Relaxed structures: R-3m TlSbTe2(0001) on Pnma BaI2(001)

8 cells of TlSbTe2(0001) on 3 of BaI2(001), with [1-210] along [100]; the film is strained by +2.9% and +0.0% in the plane and −2.1% along its normal. The learned potential PET-MAD placed the film on the substrate, for up to three pairs of terminations. DFT then relaxed up to 6 Å on each side of the interface, with the rest of the substrate held and the rest of the film rigid, and the same atoms of each slab alone.

The interface (24 Ba, 48 I, 24 Sb, 48 Te and 24 Tl atoms), relaxed in r2SCAN+rVV10:
168
Lattice="0 8.8954 0 -15.8553 0 0 0 0 57.6" pbc="T T F"
I -11.901 8.767 6.892
I -6.616 8.767 6.892
I -1.331 8.767 6.892
I -14.539 3.152 7.699
I -9.254 3.152 7.699
I -3.969 3.152 7.699
Ba -14.544 6.72 7.749
Ba -9.259 6.72 7.749
Ba -3.974 6.72 7.749
I -11.901 5.596 9.556
I -6.616 5.596 9.556
I -1.331 5.596 9.556
Ba -11.904 2.142 9.852
Ba -6.619 2.142 9.852
Ba -1.334 2.142 9.852
I -14.537 8.65 10.598
I -9.252 8.65 10.598
I -3.967 8.65 10.598
I -14.534 4.21 12.291
I -9.249 4.21 12.291
I -3.964 4.21 12.291
Ba -11.891 6.655 12.807
Ba -6.606 6.655 12.807
Ba -1.321 6.655 12.807
I -11.891 1.275 13.34
I -6.606 1.275 13.34
I -1.321 1.275 13.34
I -14.534 7.62 14.835
I -9.249 7.62 14.835
I -3.964 7.62 14.835
Ba -14.534 2.24 15.368
Ba -9.249 2.24 15.368
Ba -3.964 2.24 15.368
I -11.891 4.686 15.884
I -6.606 4.686 15.884
I -1.321 4.686 15.884
I -11.891 0.238 17.639
I -6.606 0.238 17.639
I -1.321 0.238 17.639
Ba -14.534 6.688 18.155
Ba -9.249 6.688 18.155
Ba -3.964 6.688 18.155
I -14.534 3.173 18.688
I -9.249 3.173 18.688
I -3.964 3.173 18.688
I -11.891 5.723 20.183
I -6.606 5.723 20.183
I -1.321 5.723 20.183
Ba -11.891 2.208 20.716
Ba -6.606 2.208 20.716
Ba -1.321 2.208 20.716
I -14.534 8.657 21.232
I -9.249 8.657 21.232
I -3.964 8.657 21.232
I -14.534 4.221 22.936
I -9.226 4.202 22.929
I -3.994 4.23 22.996
Ba -11.946 6.671 23.493
Ba -6.635 6.659 23.54
Ba -1.348 6.713 23.502
I -1.336 1.243 24.04
I -11.88 1.251 23.983
I -6.576 1.227 24.066
I -9.378 7.644 25.599
I -14.535 7.722 25.687
I -3.973 7.69 25.728
Ba -14.449 2.305 25.968
Ba -9.226 2.278 25.989
Ba -3.975 2.295 26.094
I -1.256 4.46 26.23
I -11.758 4.534 26.37
I -6.654 4.535 26.465
Tl -11.711 0.76 28.214
Tl -14.399 5.569 28.229
Tl -7.358 7.61 28.229
Tl -3.716 5.548 28.33
Te -8.998 1.099 29.838
Te -0.985 1.017 29.988
Te -4.873 2.991 29.952
Te -8.933 5.484 30.005
Te -13.003 3.099 30.056
Te -12.924 7.645 30.126
Te -4.853 7.743 30.227
Te -1.104 5.464 30.257
Sb -2.409 3.081 31.617
Sb -14.368 1.046 31.653
Sb -10.355 3.074 31.746
Sb -6.438 5.525 31.738
Sb -10.271 7.565 31.664
Sb -6.231 1.079 31.835
Sb -2.397 7.544 31.922
Sb -14.369 5.408 32.066
Te -7.723 3.206 33.424
Te -11.597 5.456 33.435
Te -7.678 7.621 33.424
Te -11.581 1.026 33.454
Te -3.793 1.028 33.529
Te -15.594 3.17 33.529
Te -3.735 5.422 33.505
Te -15.577 7.619 33.592
Tl -9.053 0.981 35.627
Tl -1.125 0.981 35.627
Tl -13.017 3.205 35.627
Tl -5.089 3.205 35.627
Tl -9.053 5.429 35.627
Tl -1.125 5.429 35.627
Tl -13.017 7.653 35.627
Tl -5.089 7.653 35.627
Te -14.324 0.981 37.74
Te -6.396 0.981 37.74
Te -10.36 3.205 37.74
Te -2.432 3.205 37.74
Te -14.324 5.429 37.74
Te -6.396 5.429 37.74
Te -10.36 7.653 37.74
Te -2.432 7.653 37.74
Sb -11.695 0.983 39.422
Sb -3.768 0.983 39.422
Sb -15.659 3.206 39.422
Sb -7.731 3.206 39.422
Sb -11.695 5.43 39.422
Sb -3.768 5.43 39.422
Sb -15.659 7.654 39.422
Sb -7.731 7.654 39.422
Te -9.064 0.983 41.101
Te -1.137 0.983 41.101
Te -13.028 3.207 41.101
Te -5.101 3.207 41.101
Te -9.064 5.43 41.101
Te -1.137 5.43 41.101
Te -13.028 7.654 41.101
Te -5.101 7.654 41.101
Tl -14.338 0.981 43.218
Tl -6.41 0.981 43.218
Tl -10.374 3.205 43.218
Tl -2.446 3.205 43.218
Tl -14.338 5.429 43.218
Tl -6.41 5.429 43.218
Tl -10.374 7.653 43.218
Tl -2.446 7.653 43.218
Te -11.681 0.981 45.33
Te -3.754 0.981 45.33
Te -15.645 3.205 45.33
Te -7.717 3.205 45.33
Te -11.681 5.429 45.33
Te -3.754 5.429 45.33
Te -15.645 7.653 45.33
Te -7.717 7.653 45.33
Sb -1.086 1.042 46.88
Sb -5.05 3.266 46.88
Sb -9.014 5.49 46.88
Sb -12.978 7.714 46.88
Sb -9.047 1.008 47.225
Sb -13.011 3.232 47.225
Sb -1.12 5.456 47.225
Sb -5.083 7.68 47.225
Te -14.366 0.97 48.742
Te -2.475 3.193 48.742
Te -6.439 5.417 48.742
Te -10.402 7.641 48.742
Te -6.458 0.983 48.801
Te -10.421 3.207 48.801
Te -14.385 5.43 48.801
Te -2.494 7.654 48.801
Tl -11.759 0.953 50.67
Tl -15.723 3.176 50.67
Tl -3.831 5.4 50.67
Tl -7.795 7.624 50.67

The strained slab of R-3m TlSbTe2(0001) alone (24 Sb, 48 Te and 24 Tl atoms), relaxed in r2SCAN+rVV10:
96
Lattice="0 8.8954 0 -15.8553 0 0 0 0 35.84" pbc="T T F"
Tl -11.562 1 6.702
Tl -15.526 3.223 6.702
Tl -3.632 5.448 6.702
Tl -7.599 7.669 6.703
Te -8.946 1.006 8.601
Te -0.986 0.994 8.57
Te -12.911 3.23 8.602
Te -4.949 3.219 8.569
Te -8.915 5.442 8.571
Te -1.018 5.455 8.601
Te -12.878 7.667 8.57
Te -4.983 7.679 8.601
Sb -14.261 0.986 10.157
Sb -2.371 3.209 10.156
Sb -6.332 5.433 10.156
Sb -10.298 7.655 10.156
Sb -6.375 0.946 10.442
Sb -10.337 3.171 10.442
Sb -14.302 5.394 10.443
Sb -2.41 7.62 10.442
Te -11.613 0.997 11.996
Te -3.715 0.991 11.995
Te -15.576 3.221 11.996
Te -7.679 3.214 11.996
Te -11.643 5.438 11.996
Te -3.686 5.445 11.995
Te -15.608 7.662 11.996
Te -7.648 7.668 11.995
Tl -9.047 0.989 14.158
Tl -1.119 0.989 14.158
Tl -13.011 3.212 14.158
Tl -5.083 3.212 14.158
Tl -9.047 5.436 14.158
Tl -1.119 5.436 14.158
Tl -13.011 7.66 14.158
Tl -5.083 7.66 14.158
Te -14.318 0.989 16.27
Te -6.39 0.989 16.27
Te -10.354 3.212 16.27
Te -2.426 3.212 16.27
Te -14.318 5.436 16.27
Te -6.39 5.436 16.27
Te -10.354 7.66 16.27
Te -2.426 7.66 16.27
Sb -11.689 0.99 17.952
Sb -3.761 0.99 17.952
Sb -15.653 3.214 17.952
Sb -7.725 3.214 17.952
Sb -11.689 5.438 17.952
Sb -3.761 5.438 17.952
Sb -15.653 7.662 17.952
Sb -7.725 7.662 17.952
Te -9.058 0.99 19.631
Te -1.131 0.99 19.631
Te -13.022 3.214 19.631
Te -5.095 3.214 19.631
Te -9.058 5.438 19.631
Te -1.131 5.438 19.631
Te -13.022 7.662 19.631
Te -5.095 7.662 19.631
Tl -14.332 0.989 21.748
Tl -6.404 0.989 21.748
Tl -10.368 3.212 21.748
Tl -2.441 3.212 21.748
Tl -14.332 5.436 21.748
Tl -6.404 5.436 21.748
Tl -10.368 7.66 21.748
Tl -2.441 7.66 21.748
Te -11.675 0.989 23.86
Te -3.748 0.989 23.86
Te -15.639 3.212 23.86
Te -7.711 3.212 23.86
Te -11.675 5.436 23.86
Te -3.748 5.436 23.86
Te -15.639 7.66 23.86
Te -7.711 7.66 23.86
Sb -1.081 1.05 25.41
Sb -5.044 3.273 25.41
Sb -9.008 5.497 25.41
Sb -12.972 7.721 25.41
Sb -9.041 1.015 25.755
Sb -13.005 3.239 25.755
Sb -1.114 5.463 25.755
Sb -5.077 7.687 25.755
Te -14.36 0.977 27.272
Te -6.452 0.99 27.331
Te -10.415 3.214 27.331
Te -2.469 3.201 27.272
Te -14.379 5.438 27.331
Te -6.433 5.425 27.272
Te -10.396 7.649 27.272
Te -2.488 7.662 27.331
Tl -11.753 0.96 29.201
Tl -15.717 3.184 29.201
Tl -3.825 5.408 29.201
Tl -7.789 7.631 29.201
